Relaxed structures from a DFT study of monolayer WSe2 on a polar monolayer of α-In2Se3-type In2S3; 2×2 on √3×√3 cells, rotated by 30°, the polar layer strained to fit

They can include metastable forms, forms that only their symmetry keeps from distorting, and reference structures, such as a clean host or a free molecule. Many lattices were held, and may come from another functional.

A free-standing sheet (2 In and 3 S atoms), relaxed in rev-vdW-DF2:
5
Lattice="3.299 -1.9046 0 3.299 1.9046 0 0 0 21" pbc="T T F"
S 0 0 7.237
In 2.199 0 8.451
S 2.199 0 10.852
In 4.399 0 12.502
S 0 0 13.763

A free-standing sheet (6 In, 9 S, 8 Se and 4 W atoms), loosely relaxed in rev-vdW-DF2:
27
Lattice="5.7139 -3.299 0 5.7139 3.299 0 0 0 28" pbc="T T F"
S 7.617 -2.199 7.37
S 5.715 1.101 7.37
S 9.524 1.098 7.37
In 0 0 8.582
In 3.809 0 8.577
In 7.619 0 8.581
S 0 0 10.993
S 3.809 0 10.986
S 7.619 0 10.992
In 1.904 -1.1 12.629
In 5.714 -1.1 12.629
In 3.809 2.2 12.629
S 3.809 -2.194 13.902
S 1.91 1.098 13.902
S 5.71 1.096 13.902
Se 6.658 -1.644 17.244
Se 3.809 0 17.233
Se 9.523 -0.01 17.244
Se 6.675 1.654 17.244
W 2.863 -1.651 18.928
W 0 0 18.93
W 5.712 0.006 18.928
W 2.853 1.645 18.928
Se 6.663 -1.647 20.615
Se 3.809 0 20.615
Se 9.522 -0.004 20.615
Se 6.671 1.651 20.615

A free-standing sheet (6 In, 9 S, 8 Se and 4 W atoms), loosely relaxed in rev-vdW-DF2:
27
Lattice="5.7139 -3.299 0 5.7139 3.299 0 0 0 28" pbc="T T F"
S 0 0 7.354
S 3.809 0 7.361
S 7.619 0 7.354
In 5.716 -1.101 8.567
In 9.523 -1.097 8.567
In 7.616 2.198 8.567
S 1.905 -1.099 10.976
S 5.713 -1.099 10.976
S 3.809 2.198 10.976
In 7.611 -2.195 12.616
In 5.721 1.104 12.616
In 9.524 1.091 12.616
S 0 0 13.902
S 3.809 0 13.863
S 7.619 0 13.9
Se 6.666 -1.65 17.232
Se 9.524 0 17.232
Se 6.666 1.65 17.232
Se 3.809 0 17.251
W 8.569 -1.647 18.925
W 0 0 18.922
W 5.717 0 18.925
W 8.569 1.647 18.925
Se 6.666 -1.651 20.611
Se 3.809 0 20.611
Se 9.524 0 20.611
Se 6.666 1.651 20.611

A free-standing sheet (6 In, 9 S, 8 Se and 4 W atoms), relaxed in r2SCAN+rVV10:
27
Lattice="5.7213 -3.3032 0 5.7213 3.3032 0 0 0 27" pbc="T T F"
S 1.908 -1.101 6.901
S 5.72 -1.1 6.901
S 3.814 2.201 6.901
In 7.627 -2.202 8.078
In 5.722 1.102 8.078
In 9.536 1.1 8.078
S 7.623 -2.2 10.463
S 5.726 1.104 10.463
S 9.536 1.095 10.463
In 0 0 12.114
In 3.814 0 12.082
In 7.628 0 12.111
S 1.918 -1.096 13.337
S 5.711 -1.094 13.337
S 3.813 2.19 13.337
Se 6.683 -1.656 16.762
Se 3.814 0 16.753
Se 9.535 0.009 16.762
Se 6.667 1.647 16.762
W 2.857 -1.648 18.426
W 0 0 18.428
W 5.72 -0.005 18.426
W 2.866 1.653 18.426
Se 6.679 -1.653 20.094
Se 3.814 0 20.094
Se 9.535 0.004 20.094
Se 6.671 1.649 20.094

A free-standing sheet (6 In, 9 S, 8 Se and 4 W atoms), loosely relaxed in rev-vdW-DF2:
27
Lattice="5.7139 -3.299 0 5.7139 3.299 0 0 0 28" pbc="T T F"
S 1.905 -1.099 7.348
S 5.713 -1.099 7.348
S 3.809 2.198 7.348
In 0 0 8.608
In 3.809 0 8.61
In 7.619 0 8.608
S 7.617 -2.199 10.259
S 5.715 1.101 10.259
S 9.523 1.098 10.259
In 7.618 -2.199 12.662
In 5.715 1.1 12.662
In 9.523 1.098 12.662
S 1.909 -1.098 13.88
S 5.71 -1.097 13.88
S 3.809 2.195 13.88
Se 6.675 -1.654 17.27
Se 3.809 0 17.259
Se 9.523 0.01 17.27
Se 6.658 1.644 17.27
W 2.853 -1.646 18.954
W 0 0 18.956
W 5.712 -0.005 18.954
W 2.862 1.651 18.954
Se 6.67 -1.651 20.641
Se 3.809 0 20.641
Se 9.522 0.004 20.641
Se 6.663 1.647 20.641

A free-standing sheet (6 In, 9 S, 8 Se and 4 W atoms), loosely relaxed in rev-vdW-DF2:
27
Lattice="5.7139 -3.299 0 5.7139 3.299 0 0 0 28" pbc="T T F"
S 0 0 7.332
S 3.809 0 7.336
S 7.619 0 7.332
In 7.618 -2.199 8.594
In 5.715 1.1 8.594
In 9.523 1.098 8.594
S 5.717 -1.101 10.244
S 9.523 -1.096 10.244
S 7.616 2.198 10.244
In 5.723 -1.105 12.647
In 9.524 -1.089 12.647
In 7.609 2.194 12.647
S 3.809 0 13.836
S 0 0 13.879
S 7.619 0 13.877
Se 6.666 -1.65 17.261
Se 3.809 0 17.277
Se 9.524 0 17.261
Se 6.666 1.65 17.261
W 0 0 18.95
W 8.57 -1.647 18.953
W 5.716 0 18.953
W 8.57 1.647 18.953
Se 6.666 -1.65 20.639
Se 3.809 0 20.639
Se 9.524 0 20.639
Se 6.666 1.65 20.639

A free-standing sheet (6 In, 9 S, 8 Se and 4 W atoms), relaxed in r2SCAN+rVV10:
27
Lattice="5.7213 -3.3032 0 5.7213 3.3032 0 0 0 27" pbc="T T F"
S 3.814 -2.203 6.88
S 1.906 1.101 6.88
S 5.722 1.101 6.88
In 5.722 -1.102 8.11
In 9.536 -1.1 8.11
In 7.628 2.202 8.11
S 3.814 0 9.745
S 0 0 9.761
S 7.628 0 9.759
In 0 0 12.144
In 3.814 0 12.124
In 7.628 0 12.141
S 3.813 -2.192 13.316
S 1.917 1.097 13.316
S 5.713 1.095 13.316
Se 6.667 -1.647 16.786
Se 3.814 0 16.778
Se 9.535 -0.009 16.786
Se 6.682 1.656 16.786
W 2.865 -1.653 18.451
W 0 0 18.453
W 5.72 0.004 18.451
W 2.857 1.648 18.451
Se 6.672 -1.649 20.119
Se 3.814 0 20.118
Se 9.535 -0.003 20.119
Se 6.678 1.653 20.119

A free-standing sheet (6 In, 9 S, 8 Se and 4 W atoms), relaxed in rev-vdW-DF2:
27
Lattice="5.7139 -3.299 0 5.7139 3.299 0 0 0 28" pbc="T T F"
S 1.906 -1.099 7.373
S 5.713 -1.099 7.373
S 3.809 2.198 7.373
In 7.617 -2.199 8.584
In 5.715 1.101 8.584
In 9.523 1.098 8.584
S 7.61 -2.195 10.992
S 5.722 1.105 10.992
S 9.524 1.09 10.992
In 3.809 0 12.6
In 7.619 0 12.648
In 0 0 12.652
S 1.921 -1.092 13.905
S 5.699 -1.09 13.905
S 3.808 2.181 13.905
Se 6.675 -1.654 17.24
Se 3.809 0 17.23
Se 9.523 0.01 17.24
Se 6.658 1.644 17.24
W 2.853 -1.645 18.924
W 0 0 18.926
W 5.712 -0.006 18.924
W 2.863 1.651 18.924
Se 6.671 -1.651 20.611
Se 3.809 0 20.612
Se 9.523 0.005 20.611
Se 6.662 1.647 20.611

A free-standing sheet (6 In, 9 S, 8 Se and 4 W atoms), relaxed in rev-vdW-DF2:
27
Lattice="5.7139 -3.299 0 5.7139 3.299 0 0 0 28" pbc="T T F"
S 3.809 -2.2 7.351
S 1.904 1.1 7.351
S 5.714 1.1 7.351
In 5.715 -1.1 8.612
In 9.523 -1.098 8.612
In 7.617 2.199 8.612
S 3.809 0 10.249
S 0 0 10.27
S 7.619 0 10.267
In 3.809 0 12.649
In 0 0 12.674
In 7.619 0 12.671
S 3.808 -2.187 13.882
S 1.916 1.095 13.882
S 5.704 1.092 13.882
Se 6.658 -1.644 17.266
Se 3.809 0 17.258
Se 9.523 -0.009 17.266
Se 6.675 1.654 17.266
W 2.862 -1.651 18.951
W 0 0 18.952
W 5.713 0.005 18.951
W 2.853 1.646 18.951
Se 6.663 -1.647 20.638
Se 3.809 0 20.638
Se 9.523 -0.004 20.638
Se 6.67 1.651 20.638

A free-standing sheet (2 In and 3 S atoms), relaxed in optB86b-vdW:
5
Lattice="3.2967 -1.9033 0 3.2967 1.9033 0 0 0 21" pbc="T T F"
S 0 0 7.239
In 2.198 0 8.453
S 2.198 0 10.852
In 4.396 0 12.501
S 0 0 13.762

A free-standing sheet (6 In, 9 S, 8 Se and 4 W atoms), relaxed in optB86b-vdW:
27
Lattice="5.71 -3.2967 0 5.71 3.2967 0 0 0 28" pbc="T T F"
S 1.905 -1.098 7.372
S 5.709 -1.098 7.372
S 3.806 2.196 7.372
In 7.612 -2.197 8.583
In 5.711 1.1 8.583
In 9.517 1.097 8.583
S 7.604 -2.193 10.989
S 5.718 1.104 10.989
S 9.517 1.089 10.989
In 0 0 12.648
In 3.807 0 12.594
In 7.613 0 12.644
S 1.92 -1.091 13.9
S 5.695 -1.089 13.9
S 3.806 2.179 13.9
Se 6.671 -1.653 17.241
Se 3.807 0 17.232
Se 9.516 0.01 17.241
Se 6.653 1.643 17.241
W 2.851 -1.644 18.926
W 0 0 18.928
W 5.708 -0.006 18.926
W 2.861 1.65 18.926
Se 6.666 -1.65 20.614
Se 3.807 0 20.614
Se 9.516 0.005 20.614
Se 6.658 1.646 20.614

A free-standing sheet (6 In, 9 S, 8 Se and 4 W atoms), relaxed in optB86b-vdW:
27
Lattice="5.71 -3.2967 0 5.71 3.2967 0 0 0 28" pbc="T T F"
S 3.807 -2.198 7.35
S 1.903 1.099 7.35
S 5.71 1.099 7.35
In 5.711 -1.1 8.611
In 9.517 -1.098 8.611
In 7.612 2.197 8.611
S 3.807 0 10.247
S 0 0 10.267
S 7.613 0 10.264
In 3.807 0 12.645
In 0 0 12.669
In 7.613 0 12.666
S 3.805 -2.186 13.878
S 1.914 1.094 13.878
S 5.7 1.092 13.878
Se 6.654 -1.643 17.266
Se 3.807 0 17.258
Se 9.516 -0.009 17.266
Se 6.67 1.653 17.266
W 2.86 -1.65 18.952
W 0 0 18.953
W 5.709 0.005 18.952
W 2.851 1.645 18.952
Se 6.658 -1.646 20.639
Se 3.807 0 20.639
Se 9.516 -0.004 20.639
Se 6.665 1.65 20.639
